Relaxed structures: GaSb/In0.75Al0.25As0.5Sb0.5 on InP0.6875Sb0.3125(001)

Each layer is strained to the substrate's lattice, and an alloy is one quasirandom cell.

Bulk In0.75Al0.25As0.5Sb0.5, strained in its (001) plane (4 Al, 8 As, 12 In and 8 Sb atoms), relaxed in r2SCAN+rVV10:
32
Lattice="8.6069 0 0 0 8.6069 0 0 0 12.6299" pbc="T T T"
In 4.244 4.294 0.705
Al 4.298 0.001 0.812
In 0.088 4.404 0.819
In 8.588 8.553 0.917
As 2.288 8.581 2.248
As 6.296 0.05 2.318
As 2.214 4.341 2.335
Sb 6.421 4.244 2.432
Al 6.371 1.994 3.847
In 2.214 2.135 3.764
In 2.297 6.484 3.855
In 6.298 6.583 3.968
Sb 8.54 2.081 5.348
Sb 0.031 6.492 5.449
Sb 4.348 2.121 5.569
As 4.255 6.498 5.632
Al 4.304 4.422 6.972
In 8.575 4.259 7.078
Al 4.21 8.502 7.084
In 0.118 0.017 7.196
As 2.303 8.562 8.638
Sb 6.352 8.569 8.642
Sb 2.266 4.323 8.651
Sb 6.311 4.351 8.687
In 2.316 2.03 10.232
In 6.298 2.132 10.346
In 2.206 6.556 10.356
In 6.429 6.489 10.467
Sb 0.036 2.139 11.833
As 0.036 6.51 11.889
As 4.266 2.013 11.989
As 4.289 6.585 12.001

A superlattice of the two layers (6 Al, 12 As, 24 Ga, 18 In and 36 Sb atoms), relaxed in r2SCAN:
96
Lattice="8.6069 0 0 0 8.6069 0 0 0 37.3446" pbc="T T T"
Ga 4.317 4.375 0.741
Ga 0.01 0.013 0.848
Ga 8.586 4.276 0.758
Ga 4.298 8.537 0.787
Sb 2.168 0.002 2.345
Sb 2.153 4.295 2.275
Sb 6.448 4.316 2.311
Sb 6.443 8.591 2.336
Ga 2.172 2.167 3.848
Ga 6.435 2.155 3.838
Ga 2.145 6.435 3.839
Ga 6.461 6.448 3.866
Sb 4.306 2.157 5.395
Sb 8.605 2.156 5.359
Sb 0.006 6.45 5.388
Sb 4.297 6.447 5.379
Ga 0.002 0.006 6.905
Ga 0.001 4.297 6.91
Ga 4.303 4.307 6.919
Ga 4.301 8.603 6.914
Sb 2.148 0.003 8.448
Sb 6.459 0.001 8.444
Sb 2.15 4.302 8.443
Sb 6.458 4.303 8.44
Ga 2.148 2.157 9.978
Ga 6.458 2.158 9.976
Ga 6.459 6.449 9.973
Ga 2.147 6.451 9.975
Sb 0 2.167 11.515
Sb 4.303 2.158 11.503
Sb 8.605 6.441 11.511
Sb 4.304 6.452 11.501
Ga 4.308 0.002 13.023
Ga 4.299 4.305 13.044
Ga 8.602 8.605 13.015
Ga 0.002 4.306 13.079
Sb 6.461 0.006 14.55
Sb 2.146 8.602 14.531
Sb 2.167 4.312 14.609
Sb 6.437 4.304 14.594
Ga 2.152 2.116 16.089
Ga 6.448 2.137 16.111
Ga 2.168 6.495 16.117
Ga 6.436 6.477 16.099
Sb 4.291 2.04 17.627
Sb 0.007 2.148 17.615
Sb 8.596 6.482 17.606
Sb 4.312 6.572 17.66
In 4.26 4.292 19.228
Al 4.308 0.021 19.348
In 0.057 4.325 19.341
In 8.578 0.006 19.395
As 2.273 8.598 20.749
As 6.307 0.071 20.842
As 2.205 4.327 20.832
Sb 6.411 4.232 20.979
In 2.222 2.141 22.289
In 2.274 6.481 22.347
Al 6.366 1.994 22.393
In 6.309 6.591 22.484
Sb 8.546 2.076 23.873
Sb 0.032 6.495 23.978
Sb 4.344 2.119 24.104
As 4.245 6.501 24.124
Al 4.3 4.433 25.484
In 8.568 4.254 25.599
Al 4.208 8.493 25.598
In 0.126 0.018 25.725
Sb 2.267 4.323 27.164
Sb 6.301 4.351 27.205
As 2.314 8.558 27.16
Sb 6.348 8.565 27.158
In 2.325 2.029 28.748
In 6.284 2.128 28.864
In 2.216 6.552 28.874
In 6.424 6.488 28.987
Sb 0.037 2.137 30.332
As 0.041 6.513 30.389
As 4.261 2.012 30.524
As 4.289 6.585 30.536
In 4.234 4.293 31.878
In 0.106 4.406 31.938
Al 4.301 0.001 31.983
In 8.596 8.551 32.046
As 2.275 8.573 33.409
As 6.324 0.043 33.47
As 2.194 4.345 33.504
Sb 6.45 4.243 33.552
In 2.173 2.127 34.922
Al 6.427 2.007 34.97
In 2.276 6.488 35.037
In 6.327 6.561 35.106
Sb 4.373 2.13 36.625
Sb 8.534 2.1 36.582
Sb 0.016 6.488 36.673
As 4.284 6.475 36.747
